Relaxed structures: ZrRh6Ge4

One point defect at a time was put into ZrRh6Ge4: Zr-on-Ge antisite (9-fold site); Rh-on-Ge antisite (9-fold site); Rh vacancy (5-fold site). The perfect cell has 33 atoms. Its lattice was held, and the atoms relaxed.

A neutral Zr-on-Ge antisite (9-fold site) in ZrRh6Ge4 (P-6m2), 33-atom cell, relaxed in r2SCAN:
{"group": "R32", "cell": {"a": 12.385, "c": 11.213}, "sites": [["Ge", "6c", 0, 0, 0.164], ["Ge", "9d", 0, 0.4691, 0], ["Ge", "18f", 0.0017, 0.473, 0.6635], ["Rh", "9d", 0, 0.8615, 0], ["Rh", "9e", 0, 0.2045, 0.5], ["Rh", "18f", 0.0002, 0.8579, 0.6734], ["Rh", "18f", 0.0014, 0.2008, 0.1653], ["Zr", "3b", 0, 0, 0.5], ["Zr", "9e", 0, 0.6809, 0.5]]}

A neutral Zr-on-Ge antisite (9-fold site) in ZrRh6Ge4 (P-6m2), 33-atom cell, relaxed in PBEsol:
{"group": "R32", "cell": {"a": 12.315, "c": 11.186}, "sites": [["Ge", "6c", 0, 0, 0.1643], ["Ge", "9d", 0, 0.4695, 0], ["Ge", "18f", 0.0014, 0.4727, 0.664], ["Rh", "9d", 0, 0.862, 0], ["Rh", "9e", 0, 0.2044, 0.5], ["Rh", "18f", 0.0001, 0.8589, 0.673], ["Rh", "18f", 0.0011, 0.2007, 0.1653], ["Zr", "3b", 0, 0, 0.5], ["Zr", "9e", 0, 0.678, 0.5]]}

A neutral Rh-on-Ge antisite (9-fold site) in ZrRh6Ge4 (P-6m2), 33-atom cell, relaxed in r2SCAN:
{"group": "R32", "cell": {"a": 12.385, "c": 11.213}, "sites": [["Ge", "6c", 0, 0, 0.1705], ["Ge", "9d", 0, 0.4717, 0], ["Ge", "18f", 0.0046, 0.4741, 0.6663], ["Rh", "3b", 0, 0, 0.5], ["Rh", "9d", 0, 0.8641, 0], ["Rh", "9e", 0, 0.1982, 0.5], ["Rh", "18f", 0.0006, 0.1991, 0.1694], ["Rh", "18f", 0.0015, 0.8565, 0.662], ["Zr", "9e", 0, 0.6635, 0.5]]}

A neutral Rh-on-Ge antisite (9-fold site) in ZrRh6Ge4 (P-6m2), 33-atom cell, relaxed in PBEsol:
{"group": "R32", "cell": {"a": 12.315, "c": 11.186}, "sites": [["Ge", "6c", 0, 0, 0.1696], ["Ge", "9d", 0, 0.4717, 0], ["Ge", "18f", 0.0038, 0.4736, 0.6658], ["Rh", "3b", 0, 0, 0.5], ["Rh", "9d", 0, 0.8642, 0], ["Rh", "9e", 0, 0.1984, 0.5], ["Rh", "18f", 0.0011, 0.1997, 0.1687], ["Rh", "18f", 0.0014, 0.8585, 0.6628], ["Zr", "9e", 0, 0.6647, 0.5]]}

A neutral Rh vacancy (5-fold site) in ZrRh6Ge4 (P-6m2), 33-atom cell, relaxed in r2SCAN:
32
Lattice="-3.5753 -6.1926 3.7376 7.1506 0 3.7376 -3.5753 6.1926 3.7376" pbc="T T T"
Rh 1.332 -3.229 3.744
Ge -3.436 -2.145 3.738
Zr 0.143 -0.008 3.746
Rh -3.552 0.414 3.735
Rh 3.521 0.425 3.73
Rh -2.183 2.931 3.745
Zr -3.497 6.073 3.729
Ge 3.562 -2.064 3.756
Ge -1.505 -4.954 5.547
Rh -5.035 -1.225 5.544
Ge 1.459 -4.99 5.593
Rh -3.574 -3.767 5.593
Rh 3.555 -3.783 5.617
Ge -0.019 -2.389 5.569
Rh -2.097 -1.187 5.596
Rh 5.051 -1.214 5.62
Ge -5.091 1.211 5.644
Ge -2.1 1.231 5.62
Ge 2.101 1.226 5.619
Ge 5.082 1.194 5.606
Rh -0.005 2.427 5.608
Ge 3.564 3.76 5.594
Rh -1.484 4.985 5.606
Rh 1.471 4.983 5.605
Rh 2.118 -1.22 5.669
Ge -3.613 3.78 5.666
Rh -1.417 -3.28 7.417
Rh 1.44 -3.324 7.477
Ge -3.582 -2.053 7.457
Zr 0.055 -0.032 7.475
Rh -3.689 0.461 7.468
Rh 2.132 2.868 7.534

A neutral Rh vacancy (5-fold site) in ZrRh6Ge4 (P-6m2), 33-atom cell, relaxed in PBEsol:
32
Lattice="-3.5549 -6.1573 3.7286 7.1099 0 3.7286 -3.5549 6.1573 3.7286" pbc="T T T"
Rh 1.338 -3.218 3.735
Ge -3.4 -2.142 3.729
Ge 3.541 -2.05 3.743
Zr 0.133 0.018 3.734
Rh -3.535 0.407 3.731
Rh 3.506 0.424 3.717
Rh -2.169 2.909 3.74
Zr -3.504 6.033 3.723
Ge -1.497 -4.921 5.521
Ge -0.022 -2.377 5.545
Rh -4.999 -1.222 5.532
Ge 1.45 -4.961 5.577
Rh 3.533 -3.754 5.597
Rh -3.559 -3.739 5.586
Rh -2.092 -1.183 5.589
Rh 5.014 -1.206 5.6
Ge -5.063 1.207 5.641
Ge -2.088 1.225 5.608
Ge 2.092 1.216 5.606
Ge 5.042 1.194 5.593
Rh -0.002 2.421 5.595
Ge 3.548 3.737 5.58
Rh 1.458 4.948 5.59
Rh -1.473 4.955 5.593
Rh 2.113 -1.217 5.654
Ge -3.597 3.757 5.665
Rh -1.409 -3.267 7.401
Ge -3.564 -2.042 7.442
Rh 1.434 -3.299 7.455
Zr 0.057 -0.033 7.457
Rh -3.654 0.451 7.451
Rh 2.124 2.854 7.513
